Relaxed structures: P63/mmc Cr2AlC(0001) on R-3 NiTiO3(0001)

3 cells of Cr2AlC(0001) on 1 of NiTiO3(0001), with [1-100] along [2-1-10]; the film is strained by +2.6% and +2.6% in the plane and −2.2% along its normal. The learned potential PET-MAD placed the film on the substrate, for up to three pairs of terminations. DFT then relaxed up to 6 Å on each side of the interface, with the rest of the substrate held and the rest of the film rigid, and the same atoms of each slab alone.

The interface (6 Al, 6 C, 12 Cr, 8 Ni, 24 O and 8 Ti atoms), relaxed in r2SCAN+rVV10:
64
Lattice="5.0184 0 0 2.5092 4.3461 0 0 0 43.2" pbc="T T F"
Ni 2.508 1.449 7.259
O 4.362 1.4 7.613
O 6.643 3.079 7.614
O 4.046 4.214 7.612
Ti 5.017 2.897 8.447
Ti 2.509 4.346 8.95
O 5.737 1.51 9.819
O 3.458 2.97 9.822
O 5.862 4.214 9.821
Ni 2.509 1.449 10.782
Ni 5.018 2.898 11.307
O 1.69 0.142 12.249
O 4.05 1.392 12.249
O 1.787 2.812 12.249
Ti 0 0 13.044
Ti 2.509 1.449 13.66
O 3.477 0.056 14.455
O 0.819 1.306 14.455
O 3.231 2.983 14.455
Ni 5.018 2.897 15.402
Ni 0 0 15.855
O 4.199 1.591 16.802
O 6.56 2.841 16.802
O 4.297 4.26 16.802
Ti 2.509 1.449 17.596
Ti 5.018 2.897 18.213
O 3.231 0.086 19.007
O 0.968 1.505 19.007
O 3.329 2.755 19.007
Ni 0.001 0 20.021
Ni 2.51 1.449 20.27
O 1.567 0.028 21.496
O 4.216 1.34 21.496
O 1.755 2.978 21.496
Ti 5.021 2.898 22.293
Ni 2.513 1.448 22.704
Ti 0.003 0 22.976
O 5.828 1.604 23.655
O 3.499 2.847 23.655
O 5.741 4.242 23.657
Cr 3.394 0.021 25.556
Cr 0.836 1.405 25.554
Cr 3.311 2.933 25.551
C 4.199 1.457 26.563
C 6.686 2.908 26.567
C 4.187 4.341 26.567
Cr 5.023 2.903 27.628
Cr 0.006 0.004 27.688
Cr 2.515 1.455 27.681
Al 5.851 1.463 29.744
Al 3.368 2.906 29.747
Al 5.853 4.336 29.742
Cr 2.514 1.448 31.826
Cr 5.023 2.896 31.826
Cr 2.513 4.345 31.826
C 1.677 0.001 32.882
C 4.186 1.449 32.882
C 1.677 2.898 32.882
Cr 0.84 1.448 33.908
Cr 3.35 2.897 33.908
Cr 5.859 4.346 33.908
Al 2.523 1.445 36.04
Al 5.032 2.894 36.04
Al 2.523 4.342 36.04

The strained slab of P63/mmc Cr2AlC(0001) alone (6 Al, 6 C and 12 Cr atoms), relaxed in r2SCAN+rVV10:
24
Lattice="5.0184 0 0 2.5092 4.3461 0 0 0 24" pbc="T T F"
Cr 3.354 0 6.827
Cr 0.845 1.449 6.827
Cr 3.354 2.898 6.827
C 1.68 0.002 7.796
C 4.189 1.451 7.796
C 1.68 2.9 7.796
Cr 0.005 0.006 8.861
Cr 2.514 1.454 8.861
Cr 5.024 2.903 8.861
Al 3.353 0 10.92
Al 0.844 1.449 10.92
Al 3.353 2.897 10.92
Cr 2.516 1.448 12.975
Cr 5.025 2.897 12.975
Cr 2.516 4.345 12.975
C 1.679 0.001 14.031
C 4.189 1.449 14.031
C 1.679 2.898 14.031
Cr 0.843 1.448 15.056
Cr 3.352 2.897 15.056
Cr 5.861 4.346 15.056
Al 2.525 1.445 17.188
Al 5.035 2.894 17.188
Al 2.525 4.342 17.188

The strained slab of P63/mmc Cr2AlC(0001) alone (6 Al, 6 C and 12 Cr atoms), relaxed in r2SCAN+rVV10:
24
Lattice="5.0184 0 0 2.5092 4.3461 0 0 0 24" pbc="T T F"
Al 3.241 0.15 6.908
Al 5.751 1.599 6.908
Al 3.241 3.048 6.908
Cr 4.913 0.148 8.953
Cr 2.404 1.597 8.953
Cr 4.913 3.046 8.953
C 1.567 0.149 9.995
C 4.077 1.598 9.995
C 6.586 3.047 9.995
Cr 3.24 0.149 11.035
Cr 5.749 1.597 11.035
Cr 3.24 3.046 11.035
Al 4.911 0.149 13.091
Al 2.402 1.598 13.091
Al 4.911 3.046 13.091
Cr 3.244 0.15 15.163
Cr 5.753 1.599 15.163
Cr 3.244 3.048 15.163
C 1.569 0.152 16.233
C 4.078 1.601 16.233
C 6.587 3.05 16.233
Cr 4.913 0.151 17.187
Cr 2.404 1.6 17.187
Cr 4.913 3.048 17.187
